Relaxed structures from a DFT study of these cases:
- interstitial H in Pd (Fm-3m)
- a neutral Pd vacancy in Pd (Fm-3m)
- H trapped at a vacancy in Pd (Fm-3m)
- H migration by the interstitial mechanism in Pd (Fm-3m)

They can include metastable forms, forms that only their symmetry keeps from distorting, and reference structures, such as a clean host or a free molecule. Many lattices were held, and may come from another functional. Learned potentials proposed many of the starting structures, and made any amorphous part.

A supercell (1 H and 108 Pd atoms), relaxed in r2SCAN:
109
Lattice="0 -11.7444 0 -11.7444 0 0 0 0 -11.7444" pbc="T T T"
Pd -7.787 -9.832 -9.832
Pd -3.913 -9.79 -9.788
Pd -0.01 -9.792 -9.791
Pd -9.832 -7.785 -9.832
Pd -5.861 -7.825 -9.792
Pd -1.958 -7.828 -9.788
Pd -7.826 -5.861 -9.792
Pd -3.911 -5.868 -9.788
Pd -0.015 -5.857 -9.79
Pd -9.788 -3.914 -9.788
Pd -5.869 -3.911 -9.788
Pd -1.961 -3.91 -9.789
Pd -7.828 -1.958 -9.788
Pd -3.91 -1.962 -9.789
Pd -0.004 -1.961 -9.789
Pd -9.793 -0.01 -9.793
Pd -5.857 -0.015 -9.79
Pd -1.96 -0.004 -9.789
H -8.809 -8.809 -8.809
Pd -9.831 -9.832 -7.785
Pd -5.862 -9.792 -7.824
Pd -1.958 -9.789 -7.828
Pd -7.786 -7.787 -7.785
Pd -3.913 -7.828 -7.827
Pd -0.01 -7.824 -7.824
Pd -9.792 -5.863 -7.824
Pd -5.858 -5.857 -7.827
Pd -1.961 -5.868 -7.828
Pd -7.829 -3.914 -7.828
Pd -3.911 -3.911 -7.827
Pd -0.003 -3.911 -7.828
Pd -9.788 -1.958 -7.829
Pd -5.869 -1.961 -7.828
Pd -1.961 -1.962 -7.827
Pd -7.825 -0.009 -7.824
Pd -3.911 -0.004 -7.828
Pd -0.015 -0.016 -7.826
Pd -7.825 -9.793 -5.862
Pd -3.911 -9.788 -5.868
Pd -0.015 -9.791 -5.857
Pd -9.792 -7.825 -5.862
Pd -5.857 -7.826 -5.857
Pd -1.96 -7.828 -5.869
Pd -7.826 -5.857 -5.857
Pd -3.912 -5.869 -5.869
Pd -0.003 -5.87 -5.869
Pd -9.789 -3.911 -5.869
Pd -5.869 -3.912 -5.869
Pd -1.958 -3.915 -5.869
Pd -7.828 -1.961 -5.868
Pd -3.915 -1.958 -5.869
Pd -0.004 -1.961 -5.868
Pd -9.79 -0.016 -5.857
Pd -5.869 -0.003 -5.869
Pd -1.961 -0.004 -5.869
Pd -9.788 -9.789 -3.914
Pd -5.869 -9.789 -3.911
Pd -1.961 -9.79 -3.911
Pd -7.829 -7.829 -3.914
Pd -3.911 -7.828 -3.911
Pd -0.003 -7.828 -3.912
Pd -9.789 -5.869 -3.912
Pd -5.869 -5.869 -3.912
Pd -1.958 -5.87 -3.914
Pd -7.827 -3.911 -3.911
Pd -3.914 -3.914 -3.914
Pd -0.003 -3.915 -3.914
Pd -9.789 -1.962 -3.91
Pd -5.869 -1.958 -3.914
Pd -1.959 -1.959 -3.913
Pd -7.828 -0.004 -3.911
Pd -3.915 -0.003 -3.915
Pd -0.004 -0.004 -3.912
Pd -7.828 -9.789 -1.958
Pd -3.911 -9.789 -1.962
Pd -0.004 -9.789 -1.961
Pd -9.789 -7.829 -1.959
Pd -5.869 -7.828 -1.96
Pd -1.961 -7.828 -1.962
Pd -7.828 -5.868 -1.961
Pd -3.915 -5.87 -1.958
Pd -0.004 -5.869 -1.961
Pd -9.79 -3.91 -1.962
Pd -5.869 -3.915 -1.958
Pd -1.959 -3.914 -1.959
Pd -7.827 -1.962 -1.962
Pd -3.914 -1.959 -1.959
Pd -0.004 -1.958 -1.958
Pd -9.789 -0.004 -1.961
Pd -5.869 -0.004 -1.96
Pd -1.959 -0.003 -1.958
Pd -9.793 -9.793 -0.011
Pd -5.857 -9.79 -0.014
Pd -1.961 -9.789 -0.004
Pd -7.827 -7.824 -0.012
Pd -3.91 -7.829 -0.004
Pd -0.015 -7.827 -0.015
Pd -9.791 -5.857 -0.016
Pd -5.87 -5.87 -0.002
Pd -1.961 -5.869 -0.004
Pd -7.828 -3.911 -0.004
Pd -3.915 -3.915 -0.003
Pd -0.004 -3.911 -0.004
Pd -9.789 -1.961 -0.004
Pd -5.868 -1.961 -0.004
Pd -1.958 -1.958 -0.003
Pd -7.826 -0.016 -0.015
Pd -3.912 -0.004 -0.004
Pd -0.003 -0.003 -0.003

A supercell (1 H and 108 Pd atoms), relaxed in r2SCAN:
109
Lattice="0 -11.7444 0 -11.7444 0 0 0 0 -11.7444" pbc="T T T"
H -9.755 -9.763 -9.774
Pd -7.805 -9.789 -9.788
Pd -3.915 -9.788 -9.787
Pd -0.025 -9.789 -9.786
Pd -9.789 -7.805 -9.788
Pd -5.867 -7.826 -9.787
Pd -1.962 -7.826 -9.787
Pd -7.825 -5.868 -9.787
Pd -3.914 -5.869 -9.787
Pd -0.005 -5.868 -9.787
Pd -9.787 -3.916 -9.787
Pd -5.869 -3.915 -9.787
Pd -1.961 -3.915 -9.787
Pd -7.825 -1.963 -9.787
Pd -3.914 -1.962 -9.787
Pd -0.004 -1.963 -9.787
Pd -9.789 -0.025 -9.787
Pd -5.866 -0.006 -9.787
Pd -1.962 -0.006 -9.787
Pd -9.788 -9.789 -7.805
Pd -5.867 -9.788 -7.825
Pd -1.962 -9.788 -7.825
Pd -7.821 -7.822 -7.821
Pd -3.915 -7.829 -7.829
Pd -0.009 -7.821 -7.821
Pd -9.787 -5.868 -7.825
Pd -5.869 -5.87 -7.828
Pd -1.96 -5.87 -7.828
Pd -7.829 -3.916 -7.829
Pd -3.915 -3.916 -7.828
Pd -0.001 -3.916 -7.828
Pd -9.787 -1.963 -7.825
Pd -5.869 -1.961 -7.828
Pd -1.96 -1.961 -7.827
Pd -7.821 -0.01 -7.821
Pd -3.914 -0.002 -7.828
Pd -0.009 -0.01 -7.821
Pd -7.825 -9.788 -5.867
Pd -3.914 -9.788 -5.869
Pd -0.005 -9.788 -5.867
Pd -9.787 -7.825 -5.867
Pd -5.869 -7.829 -5.869
Pd -1.96 -7.828 -5.869
Pd -7.828 -5.87 -5.87
Pd -3.915 -5.872 -5.871
Pd -0.002 -5.87 -5.869
Pd -9.787 -3.915 -5.869
Pd -5.871 -3.916 -5.871
Pd -1.959 -3.916 -5.871
Pd -7.828 -1.961 -5.869
Pd -3.915 -1.96 -5.871
Pd -0.002 -1.961 -5.869
Pd -9.787 -0.006 -5.867
Pd -5.869 -0.003 -5.869
Pd -1.96 -0.003 -5.869
Pd -9.787 -9.788 -3.915
Pd -5.868 -9.788 -3.915
Pd -1.961 -9.788 -3.915
Pd -7.828 -7.829 -3.915
Pd -3.915 -7.829 -3.915
Pd -0.001 -7.829 -3.915
Pd -9.787 -5.869 -3.915
Pd -5.871 -5.872 -3.915
Pd -1.959 -5.872 -3.915
Pd -7.827 -3.916 -3.915
Pd -3.915 -3.916 -3.915
Pd -0.002 -3.916 -3.915
Pd -9.787 -1.962 -3.915
Pd -5.871 -1.96 -3.915
Pd -1.959 -1.96 -3.915
Pd -7.828 -0.002 -3.915
Pd -3.915 -0.003 -3.915
Pd -0.001 -0.002 -3.915
Pd -7.825 -9.788 -1.962
Pd -3.915 -9.788 -1.961
Pd -0.005 -9.788 -1.963
Pd -9.787 -7.826 -1.962
Pd -5.869 -7.829 -1.96
Pd -1.96 -7.828 -1.961
Pd -7.828 -5.87 -1.961
Pd -3.915 -5.872 -1.959
Pd -0.002 -5.87 -1.96
Pd -9.787 -3.915 -1.961
Pd -5.871 -3.916 -1.959
Pd -1.959 -3.916 -1.959
Pd -7.827 -1.961 -1.96
Pd -3.915 -1.96 -1.959
Pd -0.002 -1.961 -1.96
Pd -9.787 -0.006 -1.963
Pd -5.869 -0.003 -1.96
Pd -1.961 -0.003 -1.961
Pd -9.788 -9.789 -0.025
Pd -5.867 -9.788 -0.004
Pd -1.962 -9.788 -0.005
Pd -7.821 -7.821 -0.009
Pd -3.915 -7.829 -0.001
Pd -0.009 -7.822 -0.009
Pd -9.787 -5.868 -0.005
Pd -5.869 -5.87 -0.002
Pd -1.96 -5.87 -0.002
Pd -7.828 -3.916 -0.001
Pd -3.915 -3.916 -0.002
Pd -0.001 -3.916 -0.001
Pd -9.787 -1.963 -0.004
Pd -5.869 -1.961 -0.002
Pd -1.96 -1.962 -0.002
Pd -7.821 -0.01 -0.008
Pd -3.915 -0.002 -0.001
Pd -0.009 -0.01 -0.009

A supercell (1 H and 107 Pd atoms), relaxed in r2SCAN:
108
Lattice="0 -11.7444 0 -11.7444 0 0 0 0 -11.7444" pbc="T T T"
Pd -9.813 -9.819 -11.739
Pd -1.937 -9.807 -11.711
Pd -11.738 -7.827 -11.738
Pd -5.878 -5.869 -11.743
Pd -1.927 -1.935 -11.738
Pd -3.918 -0.007 -11.738
Pd -11.739 -9.818 -9.809
Pd -7.842 -9.797 -9.795
Pd -3.912 -9.796 -9.787
Pd -9.794 -7.839 -9.794
Pd -5.873 -7.834 -9.788
Pd -1.951 -7.835 -9.787
Pd -7.835 -5.871 -9.787
Pd -3.913 -5.873 -9.788
Pd 0 -5.87 -9.785
Pd -9.798 -3.901 -9.798
Pd -5.875 -3.911 -9.787
Pd -1.949 -3.905 -9.795
Pd -3.906 -1.952 -9.794
Pd -7.846 -1.948 -9.798
Pd 0 -1.921 -9.825
Pd -9.825 -0.001 -9.825
Pd -5.876 -0.002 -9.786
Pd -1.926 -0.007 -9.81
Pd -9.795 -9.797 -7.841
Pd -5.877 -9.788 -7.832
Pd -1.95 -9.796 -7.84
Pd -7.836 -7.834 -7.836
Pd -3.911 -7.835 -7.834
Pd 0.001 -7.829 -7.829
Pd -9.787 -5.871 -7.835
Pd -5.873 -5.872 -7.832
Pd -1.959 -5.869 -7.832
Pd -7.837 -3.909 -7.837
Pd -3.912 -3.91 -7.836
Pd 0.001 -3.911 -7.835
Pd -5.875 -1.959 -7.835
Pd -1.949 -1.951 -7.841
Pd -9.798 -1.948 -7.845
Pd -7.835 -0.003 -7.835
Pd -3.916 -0.003 -7.829
Pd 0 -0.001 -7.832
Pd -7.831 -9.787 -5.876
Pd -3.913 -9.79 -5.873
Pd 0.001 -9.788 -5.873
Pd -9.788 -7.833 -5.873
Pd -5.872 -7.831 -5.872
Pd -1.957 -7.833 -5.874
Pd -7.831 -5.872 -5.874
Pd -3.915 -5.873 -5.872
Pd 0.001 -5.868 -5.878
Pd -9.787 -3.911 -5.875
Pd -5.873 -3.914 -5.873
Pd -1.959 -3.914 -5.876
Pd -7.835 -1.959 -5.875
Pd -3.913 -1.958 -5.873
Pd 0 -1.961 -5.876
Pd -9.784 -0.002 -5.876
Pd -5.878 -0.003 -5.878
Pd -1.957 -0.002 -5.872
Pd -9.786 -9.795 -3.912
Pd -5.873 -9.79 -3.912
Pd -1.95 -9.796 -3.907
Pd -7.833 -7.834 -3.911
Pd -3.909 -7.836 -3.909
Pd 0.001 -7.828 -3.917
Pd -9.788 -5.873 -3.913
Pd -5.872 -5.873 -3.915
Pd -1.956 -5.872 -3.912
Pd -7.836 -3.91 -3.911
Pd -3.911 -3.912 -3.91
Pd 0 -3.917 -3.916
Pd -9.794 -1.952 -3.907
Pd -5.873 -1.958 -3.912
Pd -1.95 -1.959 -3.911
Pd -11.737 -0.007 -3.919
Pd -7.83 -0.003 -3.916
Pd -3.917 -0.003 -3.916
Pd -9.787 -7.834 -1.95
Pd -5.873 -7.833 -1.956
Pd -7.832 -5.869 -1.959
Pd -3.913 -5.872 -1.956
Pd 0.001 -5.874 -1.957
Pd -5.877 -3.914 -1.958
Pd -5.872 -0.002 -1.957
Pd -11.712 -9.804 -1.943
Pd -7.841 -9.797 -1.949
Pd -3.906 -9.797 -1.95
Pd -1.95 -7.84 -1.949
Pd -9.795 -3.905 -1.949
Pd -1.949 -3.905 -1.948
Pd -7.842 -1.951 -1.949
Pd -3.911 -1.958 -1.949
Pd -11.738 -1.935 -1.927
Pd -9.812 -0.006 -1.927
Pd -1.937 -0.032 -1.94
H -0.847 -10.897 -0.848
Pd -5.872 -9.789 0.001
Pd -7.83 -7.83 0.001
Pd -3.917 -7.83 0.001
Pd -9.785 -5.87 0.001
Pd -1.957 -5.874 0.001
Pd -7.835 -3.911 0.001
Pd -3.917 -3.917 0.001
Pd 0 -3.913 0
Pd -5.876 -1.96 0.001
Pd -9.825 -1.921 -0.001
Pd -7.834 0 -0.001

A supercell (1 H and 107 Pd atoms), relaxed in r2SCAN:
108
Lattice="0 -11.7444 0 -11.7444 0 0 0 0 -11.7444" pbc="T T T"
H -0.005 -9.903 -11.736
Pd -7.838 -9.797 -9.794
Pd -3.907 -9.797 -9.793
Pd 0.001 -9.834 -9.813
Pd -9.79 -7.838 -9.791
Pd -5.872 -7.833 -9.79
Pd -1.954 -7.838 -9.79
Pd -7.834 -5.87 -9.788
Pd -3.911 -5.87 -9.788
Pd 0 -5.867 -9.786
Pd -9.798 -3.898 -9.798
Pd -5.872 -3.912 -9.787
Pd -1.947 -3.898 -9.798
Pd -7.84 -1.951 -9.795
Pd -3.905 -1.951 -9.795
Pd 0 -1.916 -9.824
Pd -9.81 -0.01 -9.81
Pd -5.873 -0.001 -9.785
Pd -1.935 -0.01 -9.81
Pd -9.794 -9.797 -7.838
Pd -5.873 -9.786 -7.831
Pd -1.951 -9.797 -7.839
Pd -7.835 -7.834 -7.835
Pd -3.91 -7.834 -7.835
Pd 0 -7.832 -7.833
Pd -9.789 -5.87 -7.834
Pd -5.872 -5.872 -7.832
Pd -1.956 -5.87 -7.834
Pd -7.836 -3.911 -7.836
Pd -3.909 -3.911 -7.836
Pd 0 -3.91 -7.832
Pd -9.796 -1.951 -7.84
Pd -5.872 -1.96 -7.833
Pd -1.949 -1.951 -7.84
Pd -7.828 -0.002 -7.828
Pd -3.917 -0.002 -7.828
Pd 0 -0.004 -7.829
Pd -7.831 -9.786 -5.872
Pd -3.913 -9.786 -5.872
Pd 0 -9.789 -5.872
Pd -9.791 -7.834 -5.872
Pd -5.872 -7.828 -5.872
Pd -1.954 -7.834 -5.872
Pd -7.832 -5.873 -5.872
Pd -3.913 -5.873 -5.872
Pd 0 -5.868 -5.872
Pd -9.788 -3.912 -5.872
Pd -5.872 -3.917 -5.872
Pd -1.957 -3.912 -5.872
Pd -7.833 -1.961 -5.872
Pd -3.912 -1.96 -5.872
Pd 0 -1.96 -5.872
Pd -9.786 -0.001 -5.872
Pd -5.872 -0.002 -5.872
Pd -1.959 -0.001 -5.872
Pd -9.794 -9.797 -3.906
Pd -5.872 -9.786 -3.914
Pd -1.951 -9.797 -3.906
Pd -7.835 -7.834 -3.91
Pd -3.91 -7.834 -3.91
Pd 0 -7.832 -3.912
Pd -9.789 -5.87 -3.911
Pd -5.872 -5.872 -3.913
Pd -1.956 -5.87 -3.911
Pd -7.836 -3.911 -3.909
Pd -3.909 -3.911 -3.909
Pd 0 -3.91 -3.912
Pd -9.795 -1.951 -3.905
Pd -5.872 -1.96 -3.912
Pd -1.95 -1.951 -3.905
Pd -7.828 -0.002 -3.917
Pd -3.917 -0.002 -3.917
Pd 0 -0.004 -3.916
Pd -7.838 -9.797 -1.951
Pd -3.907 -9.797 -1.951
Pd -9.79 -7.838 -1.954
Pd -5.872 -7.833 -1.955
Pd -1.955 -7.838 -1.954
Pd -7.834 -5.87 -1.956
Pd -3.911 -5.87 -1.956
Pd 0 -5.867 -1.959
Pd -5.872 -3.912 -1.957
Pd -5.873 -0.002 -1.959
Pd -0.001 -9.834 -1.932
Pd -9.798 -3.898 -1.947
Pd -1.947 -3.898 -1.947
Pd -7.84 -1.951 -1.95
Pd -3.905 -1.951 -1.95
Pd 0 -1.916 -1.921
Pd -9.81 -0.01 -1.935
Pd -1.935 -0.01 -1.934
Pd -9.811 -9.835 -0.002
Pd -5.872 -9.788 0
Pd -1.933 -9.834 0.001
Pd -7.832 -7.831 0
Pd -3.913 -7.832 0
Pd 0.001 -7.809 -0.001
Pd -9.786 -5.867 0
Pd -5.872 -5.868 0
Pd -1.959 -5.867 0
Pd -7.832 -3.91 0
Pd -3.913 -3.91 0
Pd 0 -3.906 0
Pd -5.872 -1.961 0
Pd -9.823 -1.917 0
Pd -1.922 -1.917 0
Pd -7.828 -0.004 0
Pd -3.917 -0.004 0
